Relaxed surfaces of SbTeI (C2/m)

Miller indices refer to the conventional cell with roughly a = 13.7 Å, b = 4.2 Å, c = 9.2 Å, beta = 128.6°. A slab's termination, or an adsorbate's site, needn't be the most stable one. Unless it was free, the lattice is the bulk crystal's, which may come from another functional.

A (20-1) slab (4 I, 4 Sb and 4 Te atoms), relaxed in r2SCAN+D4:
12
Lattice="4.263 0 0 2.1315 7.3715 0 0 0 25.2953" pbc="T T F"
I 4.263 5.865 7.136
Te 4.263 1.932 7.523
Sb 2.131 3.235 9.152
Sb 2.131 7.028 9.215
Te 2.131 0.965 10.845
I 4.263 4.418 11.237
I 2.131 6.816 14.059
Te 2.131 2.898 14.451
Sb 2.131 0.628 16.143
Sb 4.263 4.207 16.08
Te 4.263 1.93 17.772
I 2.131 5.369 18.16

A (40-1) slab (10 I, 10 Sb and 10 Te atoms), relaxed in r2SCAN+D4:
30
Lattice="4.263 0 0 2.1315 15.4206 0 0 0 33.8421" pbc="T T F"
I 4.263 1.468 7.288
Te 2.131 4.388 9.087
Sb 2.131 1.609 9.548
I 2.131 8.058 10.434
Sb 4.263 4.821 11.131
Te 4.263 2.062 11.658
Te 4.263 10.976 12.308
Sb 4.263 8.182 12.816
I 2.131 5.005 13.536
I 4.263 14.669 13.726
Sb 2.131 11.423 14.347
Te 2.131 8.639 14.856
Te 4.263 2.151 15.661
Sb 2.131 14.773 16.148
I 4.263 11.539 16.738
I 4.263 5.811 17.104
Sb 2.131 2.577 17.695
Te 4.263 15.199 18.181
Te 2.131 8.711 18.986
Sb 2.131 5.927 19.495
I 4.263 2.682 20.116
I 2.131 12.345 20.306
Sb 4.263 9.168 21.026
Te 4.263 6.375 21.534
Te 4.263 15.288 22.184
Sb 4.263 12.53 22.711
I 2.131 9.292 23.408
Sb 4.263 0.32 24.294
Te 2.131 12.962 24.755
I 2.131 0.461 26.554

A (10-1) slab (6 I, 6 Sb and 6 Te atoms), relaxed in r2SCAN+D4:
18
Lattice="4.263 0 0 0 10.8391 0 0 0 26.8679" pbc="T T F"
Te 0 7.054 7.137
Sb 2.131 9.145 7.641
I 0 0.469 8.412
I 2.131 4.126 9.02
Sb 0 6.333 9.864
Te 2.131 8.385 10.347
Te 2.131 1.349 11.861
Sb 0 3.395 12.228
I 2.131 5.665 13.061
I 0 9.341 13.806
Sb 2.131 0.772 14.64
Te 0 2.818 15.006
Te 0 6.621 16.521
Sb 2.131 8.673 17.004
I 0 0.041 17.848
I 2.131 3.698 18.456
Sb 0 5.861 19.227
Te 2.131 7.952 19.731

A (001) slab (4 I, 4 Sb and 4 Te atoms), relaxed in r2SCAN+D4:
12
Lattice="4.263 0 0 -2.1315 6.9935 0 0 0 26.8919" pbc="T T F"
I 2.131 5.908 7.154
Sb 0 3.767 8.039
Te 2.131 1.916 9.112
Te 0 5.098 10.52
Sb 2.131 3.295 11.575
I 0 1.062 12.494
I 0 4.914 14.398
Sb 2.131 2.68 15.317
Te 0 0.877 16.372
Te 2.131 4.059 17.78
Sb 0 2.209 18.853
I 2.131 0.068 19.738

A (20-3) slab (10 I, 10 Sb and 10 Te atoms), relaxed in r2SCAN+D4:
30
Lattice="4.263 0 0 -2.1315 16.6868 0 0 0 29.5379" pbc="T T F"
Sb -0.037 4.167 7.214
Te 2.093 2.023 7.324
I 2.094 6.473 7.334
Te -0.039 4.208 10.022
I 2.084 16.437 9.951
Sb 2.092 2.105 10.145
Sb 2.126 10.402 10.228
Te -0.006 8.268 10.403
I 0.002 12.706 10.376
Te 2.125 10.521 13.039
I 2.115 6.039 13.077
Sb -0.008 8.444 13.215
Sb 0.001 16.644 13.246
I 0.008 2.365 13.409
Te 2.131 14.58 13.465
Te 2.132 0.176 16.073
I -0.008 12.391 16.129
Sb 0.008 6.312 16.323
Sb 2.13 14.799 16.292
Te 2.138 4.235 16.499
I 2.148 8.717 16.461
Te 0.006 6.488 19.135
I -0.002 2.05 19.162
Sb 2.137 4.354 19.31
Sb 2.171 12.651 19.393
Te 0.039 10.548 19.516
I 0.047 15.006 19.587
I 2.169 8.283 22.204
Te 2.17 12.734 22.214
Sb 0.037 10.59 22.324

A (100) slab (6 I, 6 Sb and 6 Te atoms), relaxed in r2SCAN+D4:
18
Lattice="4.263 0 0 0 9.4347 0 0 0 32.2352" pbc="T T F"
I 0 7.362 7.207
Sb 2.131 6.64 9.354
Te 2.131 9.387 9.966
Te 0 6.267 11.485
Sb 0 9.023 12.027
I 2.131 2.86 12.53
I 2.131 8.323 14.32
Sb 0 2.114 14.843
Te 0 4.911 15.337
Te 2.131 1.821 16.899
Sb 2.131 4.618 17.393
I 0 7.843 17.915
I 0 3.872 19.705
Sb 2.131 7.143 20.208
Te 2.131 0.465 20.75
Te 0 6.779 22.269
Sb 0 0.092 22.881
I 2.131 8.804 25.028
